Relaxed crystal structures

Tb2SI2 (R-3m), relaxed in rev-vdW-DF2:
{"group": "R-3m", "cell": {"a": 4.058, "c": 31.054}, "sites": [["Tb", "6c", 0, 0, 0.3784], ["S", "3a", 0, 0, 0], ["I", "6c", 0, 0, 0.2221]]}

Sr2HI2 (P-4m2), relaxed in rev-vdW-DF2:
{"group": "P-4m2", "cell": {"a": 4.408, "c": 7.819}, "sites": [["Sr", "2g", 0, 0.5, 0.1676], ["H", "1a", 0, 0, 0], ["I", "2g", 0, 0.5, 0.6606]]}

Zr2CI2 (R-3m), relaxed in rev-vdW-DF2:
{"group": "R-3m", "cell": {"a": 3.614, "c": 30.341}, "sites": [["Zr", "6c", 0, 0, 0.3711], ["C", "3a", 0, 0, 0], ["I", "6c", 0, 0, 0.2256]]}

Zr2NI2 (P-3m1), relaxed in rev-vdW-DF2:
{"group": "P-3m1", "cell": {"a": 3.61, "c": 9.871}, "sites": [["Zr", "2d", "1/3", "2/3", 0.1085], ["N", "1a", 0, 0, 0], ["I", "2d", "1/3", "2/3", 0.6763]]}

CsRb2I2 (P-3m1), relaxed in rev-vdW-DF2:
{"group": "P-3m1", "cell": {"a": 5.157, "c": 13.296}, "sites": [["Rb", "2d", "1/3", "2/3", 0.6563], ["Cs", "1a", 0, 0, 0], ["I", "2d", "1/3", "2/3", 0.1788]]}

CsRb2I2 (P4/nmm), relaxed in rev-vdW-DF2:
{"group": "P4/nmm", "origin": 2, "cell": {"a": 5.305, "c": 21.886}, "sites": [["Rb", "2c", 0.25, 0.25, 0.74], ["I", "2c", 0.25, 0.25, 0.9087], ["Cs", "2c", 0.25, 0.25, 0.0854], ["I", "2c", 0.25, 0.25, 0.2592], ["Rb", "2c", 0.25, 0.25, 0.4278]]}

Rb2KI2 (P4/nmm), relaxed in rev-vdW-DF2:
{"group": "P4/nmm", "origin": 2, "cell": {"a": 5.175, "c": 20.544}, "sites": [["Rb", "2c", 0.25, 0.25, 0.7304], ["I", "2c", 0.25, 0.25, 0.9093], ["Rb", "2c", 0.25, 0.25, 0.0876], ["I", "2c", 0.25, 0.25, 0.2652], ["K", "2c", 0.25, 0.25, 0.4381]]}

Cs2RbI2 (Cmcm), relaxed in rev-vdW-DF2:
{"group": "Cmcm", "cell": {"a": 4.582, "b": 36.916, "c": 6.43}, "sites": [["Cs", "4c", 0, 0.0435, 0.25], ["Cs", "4c", 0, 0.8703, 0.25], ["I", "4c", 0, 0.4567, 0.25], ["I", "4c", 0, 0.6308, 0.25], ["Rb", "4c", 0, 0.2157, 0.25]]}

Rb2KI2 (P3m1), relaxed in rev-vdW-DF2:
{"group": "P3m1", "cell": {"a": 5.045, "c": 25.13}, "sites": [["Rb", "1a", 0, 0, 0], ["I", "1b", "1/3", "2/3", 0.0896], ["Rb", "1c", "2/3", "1/3", 0.1767], ["I", "1a", 0, 0, 0.2638], ["Rb", "1b", "1/3", "2/3", 0.3503], ["I", "1c", "2/3", "1/3", 0.4375], ["Rb", "1a", 0, 0, 0.5239], ["I", "1b", "1/3", "2/3", 0.6119], ["K", "1c", "2/3", "1/3", 0.6934], ["K", "1b", "1/3", "2/3", 0.843]]}

RbK2I2 (P4/nmm), relaxed in rev-vdW-DF2:
{"group": "P4/nmm", "origin": 2, "cell": {"a": 4.961, "c": 21.597}, "sites": [["K", "2c", 0.25, 0.25, 0.7551], ["I", "2c", 0.25, 0.25, 0.9182], ["K", "2c", 0.25, 0.25, 0.081], ["I", "2c", 0.25, 0.25, 0.244], ["Rb", "2c", 0.25, 0.25, 0.4182]]}

K2NaI2 (P4/nmm), relaxed in rev-vdW-DF2:
{"group": "P4/nmm", "origin": 2, "cell": {"a": 4.924, "c": 18.296}, "sites": [["K", "2c", 0.25, 0.25, 0.7069], ["I", "2c", 0.25, 0.25, 0.9015], ["K", "2c", 0.25, 0.25, 0.0935], ["I", "2c", 0.25, 0.25, 0.2844], ["Na", "2c", 0.25, 0.25, 0.4621]]}

Tb2OI2 (R-3m), relaxed in rev-vdW-DF2:
{"group": "R-3m", "cell": {"a": 3.784, "c": 30.571}, "sites": [["Tb", "6c", 0, 0, 0.3728], ["O", "3a", 0, 0, 0], ["I", "6c", 0, 0, 0.2239]]}
